Relaxed crystal structures

Y2Cu(SO4)2(TeO3)2 (P-1), relaxed in r2SCAN+U:
{"group": "P-1", "cell": {"a": 5.17, "b": 7.844, "c": 8.124, "alpha": 62.5, "beta": 74.05, "gamma": 85.23}, "sites": [["Y", "2i", 0.0686, 0.2508, 0.5201], ["Cu", "1a", 0, 0, 0], ["Te", "2i", 0.4916, 0.728, 0.1536], ["S", "2i", 0.2555, 0.747, 0.7507], ["O", "2i", 0.1447, 0.5848, 0.7406], ["O", "2i", 0.1405, 0.7465, 0.9363], ["O", "2i", 0.1777, 0.9216, 0.5927], ["O", "2i", 0.2523, 0.9278, 0.157], ["O", "2i", 0.2537, 0.5602, 0.3889], ["O", "2i", 0.272, 0.1872, 0.7555], ["O", "2i", 0.4492, 0.2611, 0.2857]]}

Y2Cu3O6 (C2/m), relaxed in r2SCAN+U:
{"group": "C2/m", "cell": {"a": 8.288, "b": 10.718, "c": 3.467, "beta": 118.29}, "sites": [["Y", "4f", 0.25, 0.25, 0.5], ["Cu", "2a", 0, 0, 0], ["Cu", "4i", 0.3393, 0, 1.008], ["O", "8j", 0.1582, 0.1247, 0.9265], ["O", "4g", 0, 0.3689, 0]]}

CuO (Pbam), relaxed in r2SCAN+U:
{"group": "Pbam", "cell": {"a": 15.937, "b": 5.424, "c": 2.902}, "sites": [["Cu", "2a", 0, 0, 0], ["Cu", "4g", 0.1703, 0.1929, 0], ["Cu", "2d", 0, 0.5, 0.5], ["Cu", "4h", 0.1643, 0.6964, 0.5], ["O", "4g", 0.0549, 0.321, 0], ["O", "4g", 0.1128, 0.8803, 0], ["O", "4g", 0.2204, 0.5208, 0]]}

CuO (Pbam), relaxed in r2SCAN+U:
{"group": "Pbam", "cell": {"a": 26.504, "b": 5.49, "c": 2.898}, "sites": [["Cu", "2a", 0, 0, 0], ["Cu", "4g", 0.1001, 0.2069, 0], ["Cu", "4g", 0.2025, 0.4011, 0], ["Cu", "2d", 0, 0.5, 0.5], ["Cu", "4h", 0.1012, 0.7052, 0.5], ["Cu", "4h", 0.1986, 0.906, 0.5], ["O", "4g", 0.031, 0.318, 0], ["O", "4g", 0.1329, 0.5238, 0], ["O", "4g", 0.2318, 0.729, 0], ["O", "4g", 0.0695, 0.8861, 0], ["O", "4g", 0.1683, 0.0909, 0]]}

CuO (P2/m), relaxed in r2SCAN+U:
{"group": "P2/m", "cell": {"a": 15.986, "b": 2.902, "c": 5.424, "beta": 94}, "sites": [["Cu", "1a", 0, 0, 0], ["Cu", "2m", 0.1674, 0, 0.2376], ["Cu", "2m", 0.3376, 0, 0.4645], ["Cu", "1d", 0.5, 0, 0], ["Cu", "1f", 0, 0.5, 0.5], ["Cu", "2n", 0.1691, 0.5, 0.737], ["Cu", "2n", 0.3335, 0.5, 0.9685], ["Cu", "1h", 0.5, 0.5, 0.5], ["O", "2m", 0.0528, 0, 0.3303], ["O", "2m", 0.2228, 0, 0.5677], ["O", "2m", 0.39, 0, 0.8035], ["O", "2m", 0.1151, 0, 0.905], ["O", "2m", 0.2804, 0, 0.1392], ["O", "2m", 0.4448, 0, 0.3109]]}

CuO (Pbam), relaxed in r2SCAN+U:
{"group": "Pbam", "cell": {"a": 21.223, "b": 5.463, "c": 2.899}, "sites": [["Cu", "4g", 0.0624, 0.1039, 0], ["Cu", "4g", 0.1906, 0.2961, 0], ["Cu", "4h", 0.0638, 0.6013, 0.5], ["Cu", "4h", 0.1857, 0.8008, 0.5], ["O", "4g", 0.0239, 0.7818, 0], ["O", "4g", 0.1038, 0.4206, 0], ["O", "4g", 0.2274, 0.6243, 0], ["O", "4g", 0.1475, 0.9853, 0]]}
